Relaxed crystal structures

LaFeO3 (R-3c), relaxed in r2SCAN+U+rVV10:
{"group": "R-3c", "cell": {"a": 5.58, "c": 13.406}, "sites": [["La", "6a", 0, 0, 0.25], ["Fe", "6b", 0, 0, 0], ["O", "18e", 0.569, 0, 0.25]]}

KFeO2 (I-42d), relaxed in r2SCAN+U+rVV10:
{"group": "I-42d", "cell": {"a": 5.657, "c": 7.724}, "sites": [["K", "4b", 0, 0, 0.5], ["Fe", "4a", 0, 0, 0], ["O", "8d", 0.1318, 0.25, 0.125]]}

FeTcO3 (Cc), relaxed in r2SCAN+U+rVV10:
{"group": "Cc", "cell": {"a": 8.961, "b": 5.161, "c": 5.513, "beta": 122.41}, "sites": [["Fe", "4a", 0, 0.2473, 0], ["Tc", "4a", 0.2126, 0.2509, 0.6155], ["O", "4a", 0.1286, 0.4499, 0.8296], ["O", "4a", 0.2688, 0.0635, 0.3491], ["O", "4a", 0.4592, 0.3921, 0.84]]}

NaFeO2 (I-42d), relaxed in r2SCAN+U+rVV10:
{"group": "I-42d", "cell": {"a": 5.101, "c": 8.147}, "sites": [["Na", "4b", 0, 0, 0.5], ["Fe", "4a", 0, 0, 0], ["O", "8d", 0.1797, 0.25, 0.125]]}
